Relaxed structures: InAs0.625P0.375/InAs0.9375P0.0625 on InAs0.25P0.75(001)

Each layer is strained to the substrate's lattice, and an alloy is one quasirandom cell.

Bulk InAs0.9375P0.0625, strained in its (001) plane (InAs0.9375P0.0625), relaxed in r2SCAN+rVV10:
{"group": "P-4m2", "cell": {"a": 8.393, "c": 12.454}, "sites": [["As", "1a", 0, 0, 0], ["As", "1b", 0.5, 0.5, 0], ["As", "1c", 0.5, 0.5, 0.5], ["As", "2g", 0, 0.5, 0.0001], ["As", "2g", 0, 0.5, 0.5002], ["As", "8l", 0.2487, 0.2494, 0.7491], ["In", "4j", 0, 0.2451, 0.6219], ["In", "4j", 0, 0.25, 0.1251], ["In", "4k", 0.2492, 0.5, 0.8742], ["In", "4k", 0.2498, 0.5, 0.3748], ["P", "1d", 0, 0, 0.5]]}

A superlattice of the two layers (40 As, 48 In and 8 P atoms), relaxed in r2SCAN:
96
Lattice="8.3934 0 0 0 8.3934 0 0 0 36.9613" pbc="T T T"
In 4.197 0.001 0.738
In 0 4.206 0.737
In 4.197 4.195 0.724
In 0 8.384 0.751
As 2.104 4.205 2.283
As 6.289 4.205 2.283
As 2.105 8.384 2.307
As 6.289 8.384 2.307
In 2.099 2.109 3.835
In 6.294 2.109 3.835
In 2.138 6.283 3.868
In 6.256 6.283 3.868
As 0 2.123 5.389
As 4.197 2.12 5.389
As 0 6.272 5.382
P 4.197 6.271 5.37
In 4.197 8.341 6.844
In 4.197 4.247 6.927
In 0 8.392 6.898
In 0 4.201 6.981
P 2.115 4.215 8.416
P 6.278 4.215 8.416
As 2.116 8.379 8.419
As 6.277 8.379 8.419
In 2.145 2.144 9.897
In 6.248 2.144 9.897
In 2.101 6.252 9.945
In 6.293 6.252 9.945
As 0 2.112 11.405
P 4.197 2.115 11.404
P 0 6.278 11.399
P 4.197 6.279 11.402
In 4.197 8.392 12.841
In 0 4.245 12.924
In 4.197 4.199 12.874
In 0 8.341 12.892
As 2.116 8.374 14.427
As 6.277 8.374 14.427
As 2.116 4.215 14.451
As 6.278 4.215 14.451
In 2.1 2.092 15.966
In 6.293 2.092 15.966
In 2.151 6.301 16.022
In 6.242 6.301 16.022
As 0 2.095 17.519
As 4.197 2.095 17.525
As 0 6.299 17.519
P 4.197 6.299 17.543
In 4.197 4.234 19.04
In 4.197 8.357 19.046
In 0 4.198 19.073
In 0 8.392 19.078
As 2.107 4.201 20.615
As 6.286 4.201 20.615
As 2.107 8.389 20.619
As 6.287 8.389 20.619
In 2.103 2.099 22.171
In 6.29 2.099 22.171
In 2.098 6.294 22.177
In 6.296 6.294 22.177
As 0 2.099 23.735
As 4.197 2.099 23.733
As 0 6.295 23.732
As 4.197 6.295 23.73
In 4.197 -0.001 25.285
In 0 4.203 25.295
In 4.197 4.198 25.285
In 0 8.387 25.295
As 2.105 4.208 26.848
As 6.289 4.208 26.848
As 2.104 8.382 26.848
As 6.289 8.382 26.848
In 2.1 2.099 28.383
In 6.294 2.099 28.383
In 2.14 6.295 28.426
In 6.253 6.295 28.426
As 0 2.099 29.937
As 4.197 2.099 29.938
As 0 6.294 29.935
P 4.197 6.294 29.938
In 4.197 4.238 31.449
In 4.197 8.352 31.447
In 0 4.198 31.49
In 0 8.392 31.488
As 2.109 4.201 33.028
As 6.284 4.201 33.028
As 2.109 8.389 33.024
As 6.284 8.389 33.024
In 2.1 2.096 34.581
In 6.294 2.096 34.581
In 2.1 6.297 34.584
In 6.294 6.297 34.584
As 0 2.094 36.146
As 4.197 2.094 36.138
As 0 6.299 36.137
As 4.197 6.298 36.141
